Relaxed point defects in MgB12C2 (Imma)

Each is one defect in a periodic cell, named by the atoms that it adds and removes. Nearby atoms may have rearranged, and its site needn't be the most stable one. Unless it was free, the lattice is the bulk crystal's, which may come from another functional.

Mg in place of one C atom (B96C15Mg9, charge +4), loosely relaxed in r2SCAN:
120
Lattice="-5.603 0 -7.9157 -5.603 0 7.9157 0 9.8023 0" pbc="T T T"
B -5.585 6.529 -7.79
B -5.587 8.132 -7.8
B -5.556 0.677 -6.559
B -5.552 4.118 -6.504
Mg -6.824 2.408 -5.828
B -7.492 9.079 -5.237
Mg -5.556 7.307 -5.044
C -5.564 3.803 -4.932
B -4.249 0.69 -4.351
B -6.932 0.643 -4.324
B -6.957 4.177 -4.304
B -4.205 4.151 -4.328
B -8.343 1.625 -3.809
B -2.858 1.641 -3.809
B -8.378 3.268 -3.79
B -2.798 3.272 -3.787
B -6.947 5.782 -3.499
B -4.23 5.773 -3.509
B -6.936 8.885 -3.525
B -4.265 8.905 -3.535
C -5.589 6.49 -2.923
C -5.597 8.168 -2.917
B -9.273 0.632 -2.677
B -7.46 0.598 -2.669
B -3.743 0.606 -2.676
B -1.924 0.639 -2.684
Mg -5.562 2.47 -2.722
B -9.297 4.256 -2.675
B -7.492 4.287 -2.654
B -3.685 4.297 -2.661
B -8.411 5.819 -2.495
B -2.767 5.826 -2.501
B -8.396 8.86 -2.507
B -2.799 8.868 -2.512
B -5.587 5.812 -1.422
B -5.597 8.856 -1.422
B -10.278 0.626 -1.264
B -6.493 0.605 -1.254
B -4.697 0.599 -1.257
B -0.899 0.627 -1.268
B -10.282 4.259 -1.266
B -6.492 4.272 -1.253
B -4.679 4.276 -1.257
Mg -8.355 2.461 -1.061
Mg -2.825 2.467 -1.131
C -8.386 6.493 -1.018
C -2.79 6.496 -1.021
C -8.389 8.191 -1.024
C -2.797 8.196 -1.024
B -9.723 5.741 -0.431
B -7.049 5.73 -0.404
B -4.128 5.734 -0.404
B -1.447 5.756 -0.432
B -9.724 8.935 -0.435
B -4.139 8.946 -0.403
B -1.454 8.923 -0.436
B -7.057 8.954 -0.404
B -5.592 1.625 -0.156
B -5.587 3.252 -0.156
B -5.592 6.53 0.175
B -5.603 8.151 0.18
B -9.704 0.795 0.408
B -7.057 0.821 0.419
B -4.148 0.795 0.414
B -1.466 0.751 0.389
B -9.708 4.086 0.413
B -7.048 4.059 0.423
B -4.142 4.076 0.419
B -1.448 4.122 0.394
C -2.804 1.518 1.011
C -8.402 1.577 1.026
C -8.398 3.31 1.033
C -2.796 3.352 1.023
Mg -8.3 7.341 1.076
Mg -2.891 7.336 1.072
B -10.247 5.586 1.247
B -10.263 9.065 1.242
B -6.492 5.52 1.276
B -4.694 5.527 1.277
B -0.914 5.589 1.254
B -0.91 9.061 1.251
B -6.51 9.165 1.282
B -4.702 9.154 1.282
B -5.6 0.907 1.447
B -5.592 3.97 1.447
B -2.818 0.84 2.528
B -8.427 0.918 2.509
B -8.381 3.995 2.516
B -2.825 4.045 2.537
B -7.456 5.53 2.696
B -3.727 5.544 2.703
B -9.248 5.567 2.676
B -1.917 5.583 2.679
B -9.306 9.108 2.678
B -3.709 9.137 2.696
B -7.502 9.172 2.69
C -5.596 1.589 2.938
C -5.588 3.298 2.943
Mg -5.623 7.335 2.869
B -6.957 0.841 3.554
B -4.254 0.826 3.562
B -6.927 4.056 3.55
B -4.261 4.059 3.56
B -8.363 6.532 3.803
B -2.817 6.53 3.812
B -2.813 8.14 3.816
B -8.384 8.153 3.807
B -6.918 5.731 4.379
B -4.262 5.73 4.387
B -6.949 8.971 4.375
B -4.249 8.963 4.379
Mg -5.606 2.455 5.035
C -5.592 6.49 4.985
C -5.598 8.215 4.971
B -7.484 4.261 5.233
B -5.585 5.808 6.469
B -5.591 8.88 6.457
B -6.489 4.263 6.647
B -5.582 1.625 7.803
B -5.584 3.268 7.781

Mg in place of one C atom (B96C15Mg9, charge -2), loosely relaxed in r2SCAN:
120
Lattice="-5.603 0 -7.9157 -5.603 0 7.9157 0 9.8023 0" pbc="T T T"
B -5.602 6.547 -7.782
B -5.611 8.15 -7.793
B -5.501 0.786 -6.598
B -5.57 4.106 -6.44
Mg -6.606 2.245 -5.67
B -7.494 9.144 -5.192
Mg -5.614 7.369 -5.034
C -5.58 3.709 -4.894
B -4.331 0.741 -4.445
B -6.934 4.219 -4.336
B -4.248 4.195 -4.342
B -6.992 0.731 -4.199
B -2.876 1.635 -3.831
B -8.393 3.268 -3.767
B -2.826 3.272 -3.796
B -8.441 1.62 -3.736
B -4.273 8.952 -3.572
B -6.98 5.799 -3.517
B -4.223 5.791 -3.532
B -6.988 8.936 -3.495
Mg -5.563 2.319 -3.151
C -5.602 6.511 -2.926
C -5.617 8.2 -2.918
B -3.729 0.599 -2.716
B -7.502 4.291 -2.671
B -3.695 4.3 -2.68
B -7.579 0.587 -2.618
B -8.41 5.837 -2.511
B -2.793 5.834 -2.516
B -8.439 8.846 -2.505
B -2.813 8.88 -2.536
B -5.603 5.818 -1.429
B -5.614 8.875 -1.43
B -6.526 0.628 -1.262
B -4.691 0.63 -1.28
B -0.925 0.612 -1.305
B -10.301 4.277 -1.263
B -6.498 4.271 -1.278
B -4.683 4.268 -1.274
B -0.896 4.271 -1.257
Mg -8.313 2.442 -1.124
Mg -2.852 2.441 -1.146
C -8.403 6.483 -1.012
C -2.796 6.49 -1.018
C -8.41 8.184 -1.019
C -2.809 8.205 -1.03
B -9.741 5.746 -0.404
B -7.05 5.735 -0.409
B -4.144 5.731 -0.413
B -1.456 5.758 -0.404
B -9.748 8.934 -0.446
B -7.057 8.945 -0.411
B -1.468 8.942 -0.429
B -4.153 8.962 -0.422
B -5.603 1.632 -0.166
B -5.598 3.256 -0.165
B -5.589 6.534 0.167
B -5.595 8.157 0.168
B -9.73 0.794 0.34
B -7.047 0.824 0.423
B -4.14 0.826 0.41
B -1.428 0.782 0.379
B -9.743 4.083 0.424
B -7.049 4.066 0.417
B -4.14 4.061 0.412
B -1.431 4.095 0.428
C -2.777 1.55 1.034
C -8.403 1.567 0.99
C -8.408 3.322 1.022
C -2.779 3.333 1.039
Mg -8.384 7.362 1.087
Mg -2.871 7.362 1.104
B -10.27 9.113 1.216
B -6.498 5.527 1.273
B -4.695 5.525 1.278
B -10.267 5.599 1.259
B -0.924 5.596 1.264
B -0.898 9.14 1.263
B -6.514 9.158 1.27
B -4.694 9.158 1.282
B -5.593 0.918 1.431
B -5.59 3.973 1.432
B -8.438 0.901 2.492
B -8.405 4.003 2.53
B -2.8 0.861 2.583
B -2.801 4.017 2.558
B -7.471 5.535 2.689
B -9.257 5.595 2.685
B -3.732 5.553 2.693
B -1.933 5.611 2.689
B -9.299 9.13 2.658
B -3.733 9.141 2.695
B -7.491 9.168 2.679
C -5.612 1.591 2.927
C -5.599 3.309 2.941
Mg -5.607 7.35 2.865
B -6.978 0.846 3.532
B -4.279 0.825 3.558
B -6.946 4.056 3.556
B -4.255 4.058 3.559
B -8.356 6.555 3.807
B -2.85 6.554 3.819
B -8.391 8.163 3.787
B -2.836 8.154 3.816
B -6.934 5.729 4.38
B -4.27 5.741 4.391
B -4.279 8.946 4.381
B -6.959 8.964 4.356
C -5.612 6.476 4.987
C -5.626 8.198 4.974
Mg -5.585 2.429 5.052
B -7.516 0.623 5.201
B -3.78 0.604 5.232
B -7.493 4.263 5.235
B -3.722 4.274 5.243
B -5.602 5.815 6.482
B -5.619 8.867 6.459
B -4.721 0.595 6.6
B -5.589 1.615 7.705
B -5.587 3.263 7.773

Mg in place of one C atom (B96C15Mg9, charge +3, atomic moments summing to 0.6 μB), loosely relaxed in r2SCAN:
120
Lattice="-5.603 0 -7.9157 -5.603 0 7.9157 0 9.8023 0" pbc="T T T"
B -5.583 6.533 -7.784
B -5.588 8.131 -7.803
B -5.558 0.675 -6.529
B -5.549 4.115 -6.485
Mg -6.823 2.404 -5.825
Mg -5.554 7.285 -5.038
C -5.564 3.705 -4.915
B -4.254 0.684 -4.363
B -6.925 0.633 -4.34
B -6.952 4.19 -4.312
B -4.208 4.166 -4.332
B -8.343 1.624 -3.812
B -2.854 1.644 -3.81
B -8.373 3.267 -3.793
B -2.806 3.272 -3.79
B -6.952 5.777 -3.515
B -4.223 5.771 -3.522
B -6.939 8.884 -3.53
B -4.26 8.906 -3.538
C -5.59 6.491 -2.922
C -5.596 8.169 -2.918
Mg -5.549 2.509 -2.817
B -9.273 0.631 -2.678
B -7.457 0.598 -2.677
B -3.744 0.608 -2.682
B -1.922 0.64 -2.684
B -9.298 4.256 -2.673
B -7.495 4.286 -2.662
B -3.683 4.298 -2.668
B -8.405 5.819 -2.501
B -2.773 5.828 -2.506
B -8.397 8.862 -2.51
B -2.798 8.872 -2.514
B -5.59 5.816 -1.426
B -5.598 8.861 -1.425
B -10.28 0.629 -1.26
B -6.492 0.609 -1.261
B -4.7 0.604 -1.264
B -0.899 0.629 -1.264
B -10.282 4.258 -1.259
B -6.492 4.272 -1.258
B -4.68 4.277 -1.263
Mg -8.345 2.471 -1.063
Mg -2.831 2.478 -1.137
C -8.391 6.488 -1.019
C -2.786 6.491 -1.019
C -8.391 8.195 -1.023
C -2.798 8.197 -1.023
B -9.724 5.738 -0.418
B -7.05 5.73 -0.406
B -4.131 5.737 -0.407
B -1.444 5.753 -0.42
B -9.726 8.938 -0.432
B -4.139 8.95 -0.404
B -1.454 8.925 -0.434
B -7.057 8.957 -0.404
B -5.593 1.628 -0.16
B -5.587 3.253 -0.158
B -5.595 6.532 0.172
B -5.602 8.152 0.178
B -1.463 0.75 0.394
B -9.71 0.796 0.415
B -7.057 0.823 0.416
B -4.149 0.799 0.41
B -9.714 4.085 0.421
B -7.047 4.06 0.423
B -4.144 4.08 0.417
B -1.441 4.12 0.403
C -2.804 1.516 1.012
C -8.404 1.577 1.026
C -8.396 3.311 1.037
C -2.798 3.356 1.021
Mg -8.319 7.323 1.08
Mg -2.873 7.319 1.074
B -10.264 9.064 1.245
B -6.493 5.521 1.277
B -4.696 5.529 1.278
B -10.251 5.586 1.257
B -0.908 5.588 1.262
B -0.911 9.058 1.252
B -6.508 9.167 1.28
B -4.703 9.156 1.28
B -5.6 0.91 1.444
B -5.592 3.974 1.444
B -2.817 0.834 2.528
B -8.425 0.916 2.51
B -8.385 3.997 2.525
B -2.819 4.043 2.543
B -7.463 5.531 2.697
B -3.721 5.544 2.702
B -9.252 5.573 2.687
B -1.914 5.586 2.687
B -9.298 9.104 2.679
B -3.713 9.135 2.697
B -1.898 9.072 2.678
B -7.498 9.173 2.69
C -5.595 1.591 2.94
C -5.59 3.305 2.941
Mg -5.625 7.326 2.877
B -6.955 0.842 3.554
B -4.254 0.824 3.562
B -6.93 4.059 3.554
B -4.258 4.058 3.562
B -8.357 6.542 3.809
B -2.823 6.535 3.818
B -2.822 8.138 3.816
B -8.373 8.154 3.808
B -6.92 5.729 4.383
B -4.261 5.727 4.388
B -6.946 8.976 4.374
B -4.253 8.963 4.378
Mg -5.608 2.47 5.039
C -5.59 6.485 4.989
C -5.599 8.217 4.973
B -7.484 4.264 5.237
B -5.585 5.808 6.476
B -5.592 8.883 6.46
B -6.488 4.261 6.653
B -5.584 1.625 7.808
B -5.582 3.267 7.794

Mg in place of one C atom (B96C15Mg9, charge +1, atomic moments summing to 0.6 μB), loosely relaxed in r2SCAN:
120
Lattice="-5.603 0 -7.9157 -5.603 0 7.9157 0 9.8023 0" pbc="T T T"
B -5.584 6.544 -7.785
B -5.592 8.145 -7.815
B -5.566 0.745 -6.667
B -5.552 4.105 -6.441
Mg -6.728 2.323 -5.762
B -7.45 9.111 -5.216
B -3.748 9.132 -5.221
Mg -5.561 7.306 -5.028
C -5.57 3.635 -4.902
B -4.422 0.67 -4.287
B -6.911 4.219 -4.333
B -4.241 4.18 -4.347
B -6.76 0.628 -4.228
B -8.302 1.619 -3.793
B -2.905 1.636 -3.801
B -8.356 3.269 -3.787
B -2.82 3.27 -3.788
B -6.958 5.785 -3.52
B -4.22 5.774 -3.527
B -6.937 8.876 -3.495
B -4.268 8.897 -3.506
Mg -5.528 2.484 -3.015
C -5.59 6.489 -2.911
C -5.597 8.155 -2.886
B -9.268 0.621 -2.692
B -3.743 0.587 -2.658
B -1.939 0.629 -2.703
B -9.294 4.262 -2.674
B -7.488 4.294 -2.675
B -3.686 4.301 -2.679
B -7.47 0.579 -2.643
B -8.398 5.823 -2.504
B -2.781 5.829 -2.51
B -8.401 8.853 -2.505
B -2.802 8.86 -2.514
B -5.588 5.803 -1.425
B -5.599 8.856 -1.401
B -10.284 4.272 -1.261
B -6.489 4.262 -1.265
B -4.68 4.264 -1.268
B -6.497 0.602 -1.236
B -4.699 0.599 -1.243
Mg -8.335 2.465 -1.078
Mg -2.836 2.466 -1.146
C -8.389 6.483 -1.014
C -2.789 6.486 -1.017
C -8.392 8.19 -1.014
C -2.799 8.193 -1.018
B -9.726 5.741 -0.41
B -7.047 5.722 -0.404
B -4.13 5.727 -0.405
B -1.444 5.754 -0.412
B -9.73 8.944 -0.445
B -7.057 8.949 -0.384
B -4.14 8.945 -0.386
B -1.458 8.934 -0.448
B -5.585 3.246 -0.157
B -5.594 1.622 -0.144
B -5.592 6.524 0.176
B -5.601 8.146 0.2
B -1.45 0.767 0.344
B -9.721 0.805 0.357
B -7.061 0.82 0.437
B -4.145 0.801 0.431
B -9.728 4.087 0.427
B -7.047 4.054 0.421
B -4.134 4.068 0.419
B -1.425 4.112 0.416
C -2.784 1.531 1.018
C -8.42 1.579 1.022
C -8.402 3.316 1.035
C -2.778 3.343 1.032
Mg -8.366 7.332 1.092
Mg -2.825 7.327 1.084
B -10.284 9.108 1.225
B -0.897 9.104 1.232
B -6.491 5.513 1.278
B -4.692 5.52 1.279
B -10.258 5.593 1.259
B -0.908 5.596 1.262
B -6.517 9.162 1.3
B -4.693 9.154 1.299
B -5.588 3.969 1.443
B -5.601 0.903 1.461
B -2.776 0.84 2.542
B -8.496 0.917 2.519
B -8.397 4 2.533
B -2.795 4.038 2.551
B -7.468 5.532 2.696
B -3.713 5.544 2.7
B -9.253 5.584 2.69
B -1.918 5.602 2.687
B -3.677 9.149 2.7
B -7.539 9.185 2.691
C -5.588 3.307 2.945
Mg -5.625 7.321 2.874
C -5.6 1.587 2.952
B -6.993 0.843 3.55
B -4.228 0.829 3.563
B -6.936 4.056 3.558
B -4.247 4.056 3.566
B -8.356 6.549 3.811
B -2.828 6.545 3.819
B -2.806 8.146 3.814
B -8.395 8.157 3.804
B -6.922 5.728 4.382
B -4.259 5.729 4.384
B -6.966 8.972 4.363
B -4.241 8.963 4.371
C -5.602 8.219 4.949
Mg -5.61 2.465 5.049
C -5.592 6.482 4.983
B -7.487 4.264 5.237
B -5.597 8.884 6.438
B -5.586 5.818 6.476
B -6.512 0.623 6.599
B -4.678 0.621 6.602
B -6.488 4.273 6.654
B -5.586 1.631 7.7
B -5.581 3.273 7.775

B in place of one C atom (B97C15Mg8, charge +1), loosely relaxed in r2SCAN:
120
Lattice="-5.603 0 -7.9157 -5.603 0 7.9157 0 9.8023 0" pbc="T T T"
B -5.614 6.552 -7.769
B -5.614 8.171 -7.773
B -5.599 0.928 -6.576
B -5.612 4.021 -6.493
B -3.715 5.548 -5.237
B -3.734 9.148 -5.238
B -7.478 9.163 -5.229
B -5.65 1.777 -5.145
Mg -5.613 7.34 -5.063
C -5.625 3.374 -5.006
B -6.951 4.121 -4.359
B -4.278 4.115 -4.365
B -6.918 0.749 -4.268
B -4.29 0.721 -4.296
B -8.386 1.648 -3.777
B -2.847 1.643 -3.794
B -8.401 3.272 -3.79
B -2.83 3.267 -3.795
B -4.27 5.749 -3.55
B -6.96 5.754 -3.549
B -6.955 8.935 -3.527
B -4.269 8.927 -3.531
C -5.614 6.496 -2.931
C -5.613 8.191 -2.917
Mg -5.627 2.496 -2.847
B -7.517 0.61 -2.655
B -3.721 0.604 -2.663
B -1.921 0.625 -2.694
B -7.507 4.288 -2.689
B -3.725 4.282 -2.69
B -1.911 4.272 -2.692
B -8.415 5.829 -2.523
B -2.813 5.824 -2.524
B -8.418 8.87 -2.517
B -2.806 8.866 -2.52
B -5.613 5.822 -1.434
B -5.612 8.873 -1.423
B -6.513 0.616 -1.256
B -4.71 0.616 -1.261
B -6.518 4.277 -1.269
B -4.708 4.278 -1.272
B -0.916 4.285 -1.278
Mg -8.425 2.474 -1.09
Mg -2.802 2.474 -1.089
C -8.414 6.492 -1.026
C -2.813 6.491 -1.028
C -8.415 8.207 -1.02
C -2.81 8.207 -1.02
B -9.759 5.747 -0.421
B -7.072 5.739 -0.413
B -4.155 5.738 -0.413
B -1.468 5.746 -0.421
B -9.755 8.965 -0.428
B -7.073 8.96 -0.402
B -4.149 8.962 -0.405
B -1.469 8.965 -0.426
B -5.611 1.638 -0.162
B -5.613 3.261 -0.167
B -5.613 6.538 0.168
B -5.611 8.161 0.182
B -9.756 0.836 0.369
B -7.073 0.833 0.418
B -4.146 0.834 0.418
B -1.466 0.84 0.378
B -9.762 4.08 0.404
B -7.074 4.067 0.409
B -4.153 4.068 0.41
B -1.464 4.08 0.405
C -8.427 1.593 1.015
C -2.793 1.599 1.02
C -8.423 3.315 1.021
C -2.803 3.318 1.024
Mg -8.421 7.337 1.08
Mg -2.812 7.339 1.082
B -10.316 9.179 1.244
B -6.521 5.526 1.269
B -4.708 5.527 1.267
B -10.308 5.553 1.255
B -0.921 5.552 1.258
B -6.519 9.177 1.279
B -4.699 9.179 1.277
B -0.905 9.183 1.251
B -5.61 0.921 1.44
B -5.614 3.98 1.433
B -8.453 0.926 2.502
B -2.764 0.94 2.51
B -8.423 3.985 2.514
B -2.806 3.99 2.516
B -7.509 5.527 2.682
B -3.718 5.534 2.684
B -1.909 5.551 2.679
B -7.523 9.172 2.681
B -3.689 9.178 2.684
C -5.611 1.603 2.931
C -5.612 3.309 2.931
Mg -5.613 7.332 2.854
B -6.974 0.841 3.546
B -6.961 4.064 3.546
B -4.267 4.07 3.547
B -4.25 0.847 3.552
B -8.407 6.537 3.788
B -2.819 6.544 3.789
B -8.412 8.154 3.786
B -2.809 8.161 3.789
B -6.958 5.732 4.361
B -4.27 5.738 4.362
B -6.969 8.967 4.352
B -4.255 8.973 4.353
C -5.616 6.495 4.969
C -5.615 8.216 4.96
Mg -5.615 2.473 5.057
B -3.711 0.624 5.226
B -3.716 4.279 5.226
B -5.614 5.831 6.47
B -5.614 8.888 6.456
B -6.52 0.628 6.612
B -4.707 0.624 6.609
B -4.707 4.287 6.636
B -5.611 1.647 7.683
B -5.612 3.273 7.735

C in place of one Mg atom (B96C17Mg7, charge -2), loosely relaxed in r2SCAN:
120
Lattice="-5.603 0 -7.9157 -5.603 0 7.9157 0 9.8023 0" pbc="T T T"
B -5.613 6.537 -7.716
B -5.614 8.162 -7.713
B -6.497 5.484 -6.609
B -6.498 9.215 -6.606
B -5.549 0.924 -6.541
B -5.552 3.973 -6.544
C -5.193 1.718 -5.213
C -5.196 3.186 -5.211
B -7.469 5.425 -5.191
B -7.47 9.277 -5.189
Mg -5.691 7.35 -5.012
B -4.172 0.839 -4.378
C -6.321 2.438 -4.373
B -4.176 4.064 -4.376
B -7.091 1.072 -4.24
B -7.081 3.809 -4.241
B -2.762 1.637 -3.777
B -2.763 3.265 -3.776
B -8.596 3.255 -3.684
B -4.258 5.72 -3.552
B -4.258 8.983 -3.551
B -6.946 5.665 -3.51
B -6.95 9.039 -3.51
C -5.606 6.467 -2.932
C -5.606 8.236 -2.931
B -3.703 0.634 -2.685
B -3.704 4.267 -2.685
B -7.582 0.637 -2.628
B -7.573 4.26 -2.63
B -8.423 5.824 -2.513
B -2.8 5.812 -2.519
B -8.427 8.877 -2.513
B -2.8 8.891 -2.519
B -5.605 5.806 -1.429
B -5.604 8.896 -1.432
B -6.525 0.626 -1.265
B -4.702 0.632 -1.286
B -0.916 0.613 -1.26
B -6.524 4.274 -1.265
B -4.703 4.27 -1.286
B -0.916 4.281 -1.261
Mg -3.016 2.45 -1.154
Mg -8.181 2.451 -1.145
C -8.408 6.495 -1.012
C -2.802 6.483 -1.009
C -8.408 8.204 -1.01
C -2.805 8.217 -1.007
B -9.754 5.747 -0.407
B -7.059 5.736 -0.401
B -4.149 5.725 -0.408
B -1.463 5.728 -0.38
B -9.753 8.949 -0.403
B -7.058 8.967 -0.399
B -4.148 8.977 -0.407
B -1.465 8.97 -0.377
B -5.607 1.636 -0.175
B -5.606 3.263 -0.173
B -5.595 6.54 0.17
B -5.594 8.162 0.171
B -9.724 0.822 0.372
B -7.045 0.819 0.415
B -4.147 0.83 0.407
B -1.455 0.857 0.422
B -1.454 4.038 0.421
B -9.725 4.072 0.371
B -7.044 4.08 0.417
B -4.148 4.07 0.41
C -8.387 1.577 1.007
C -2.808 1.598 1.03
C -8.386 3.32 1.01
C -2.811 3.302 1.031
Mg -2.832 7.349 1.117
Mg -8.403 7.351 1.099
B -10.281 5.522 1.266
B -6.491 5.539 1.28
B -4.688 5.529 1.272
B -10.282 9.176 1.269
B -6.492 9.163 1.28
B -4.688 9.173 1.274
B -5.6 0.915 1.433
B -5.6 3.983 1.431
B -8.358 0.903 2.522
B -8.36 3.997 2.52
B -2.841 0.952 2.562
B -2.837 3.947 2.561
B -9.283 5.528 2.684
B -7.47 5.543 2.697
B -3.704 5.529 2.7
B -9.282 9.174 2.685
B -7.469 9.16 2.698
B -3.709 9.172 2.701
C -5.616 1.581 2.938
C -5.617 3.32 2.941
Mg -5.606 7.352 2.875
B -6.931 0.826 3.556
B -4.31 0.797 3.553
B -6.931 4.077 3.557
B -4.309 4.103 3.555
B -8.398 6.54 3.798
B -2.758 6.525 3.792
B -8.398 8.162 3.8
B -2.759 8.174 3.793
B -2.996 1.643 4.23
B -6.942 5.745 4.38
B -4.271 5.775 4.372
B -4.273 8.922 4.373
B -6.943 8.956 4.381
C -5.617 6.507 5
C -5.619 8.192 5.001
Mg -5.54 2.448 5.078
B -7.486 0.617 5.237
B -7.487 4.284 5.237
B -3.783 0.566 5.258
B -3.779 4.331 5.258
B -5.619 5.835 6.506
B -5.62 8.863 6.506
B -4.723 0.586 6.641
B -4.721 4.306 6.641
B -5.592 1.635 7.708
B -5.592 3.26 7.709

C in place of one Mg atom (B96C17Mg7, charge -4), loosely relaxed in r2SCAN:
120
Lattice="-5.603 0 -7.9157 -5.603 0 7.9157 0 9.8023 0" pbc="T T T"
B -5.604 6.543 -7.755
B -5.605 8.17 -7.762
B -5.604 0.931 -6.497
B -5.603 3.967 -6.492
B -7.49 5.512 -5.231
B -3.715 5.513 -5.23
B -3.713 9.183 -5.244
Mg -5.602 7.371 -5.051
C -5.603 1.594 -4.993
C -5.603 3.293 -4.995
B -6.933 0.848 -4.366
B -4.275 0.847 -4.368
B -6.919 4.039 -4.357
B -4.289 4.039 -4.357
B -8.403 1.629 -3.797
B -2.805 1.628 -3.798
B -8.386 3.26 -3.77
B -2.821 3.26 -3.771
B -6.942 5.724 -3.551
B -4.265 5.724 -3.551
B -6.956 8.968 -3.561
B -4.252 8.969 -3.56
C -5.604 6.491 -2.942
C -5.604 8.211 -2.947
B -7.582 0.556 -2.715
B -3.631 0.557 -2.716
B -7.491 4.299 -2.676
B -3.718 4.299 -2.674
B -8.437 8.86 -2.56
B -2.772 8.86 -2.56
B -8.405 5.824 -2.531
B -2.803 5.824 -2.53
C -5.612 1.974 -1.733
B -6.542 0.705 -1.419
B -4.674 0.711 -1.425
B -5.604 5.839 -1.424
B -5.603 8.894 -1.439
B -6.517 4.34 -1.262
B -4.69 4.34 -1.263
B -0.909 4.28 -1.282
Mg -7.984 2.448 -1.229
Mg -3.218 2.446 -1.225
C -8.408 6.498 -1.028
C -2.8 6.498 -1.027
C -8.411 8.228 -1.036
C -2.797 8.229 -1.035
B -9.75 5.74 -0.417
B -1.458 5.74 -0.416
B -7.055 5.766 -0.395
B -4.153 5.764 -0.397
B -9.747 8.977 -0.426
B -7.059 8.997 -0.432
B -4.149 8.997 -0.432
B -1.461 8.976 -0.426
B -5.605 3.309 -0.151
B -5.604 1.694 -0.089
B -5.603 6.575 0.196
B -5.604 8.187 0.164
B -7.073 0.807 0.41
B -4.135 0.809 0.405
B -9.748 0.854 0.38
B -1.459 0.855 0.381
B -9.746 4.056 0.391
B -7.049 4.08 0.417
B -4.159 4.08 0.417
B -1.461 4.057 0.391
C -8.417 1.589 1.003
C -2.791 1.59 1.004
C -8.406 3.312 1.01
C -2.802 3.312 1.01
Mg -8.354 7.369 1.08
Mg -2.861 7.37 1.08
B -10.303 9.188 1.249
B -10.302 5.522 1.261
B -0.907 5.521 1.263
B -6.503 5.568 1.297
B -4.707 5.57 1.296
B -6.52 9.167 1.255
B -4.687 9.169 1.252
B -0.907 9.189 1.251
B -5.605 0.951 1.402
B -5.603 4.049 1.46
B -8.411 0.918 2.51
B -2.796 0.92 2.512
B -8.415 3.975 2.526
B -2.792 3.974 2.526
B -7.498 5.531 2.689
B -3.708 5.53 2.689
B -7.492 9.17 2.663
B -3.714 9.17 2.663
B -1.891 9.185 2.67
Mg -5.603 7.4 2.82
C -5.604 1.598 2.92
C -5.604 3.332 2.947
B -6.947 0.839 3.525
B -4.262 0.839 3.525
B -6.959 4.067 3.552
B -4.248 4.066 3.552
B -8.41 6.534 3.778
B -2.797 6.534 3.776
B -8.402 8.153 3.76
B -2.807 8.153 3.758
B -6.943 8.944 4.336
B -4.267 8.945 4.334
B -6.951 5.739 4.361
B -4.257 5.738 4.361
C -5.604 6.487 4.966
C -5.605 8.202 4.96
Mg -5.606 2.44 5.074
B -7.476 0.604 5.195
B -3.736 0.602 5.195
B -7.503 4.282 5.226
B -3.706 4.283 5.227
B -5.604 5.819 6.475
B -5.604 8.886 6.464
B -6.509 0.625 6.62
B -4.699 0.624 6.618
B -4.694 4.282 6.632
B -5.604 1.641 7.712
B -5.603 3.266 7.724
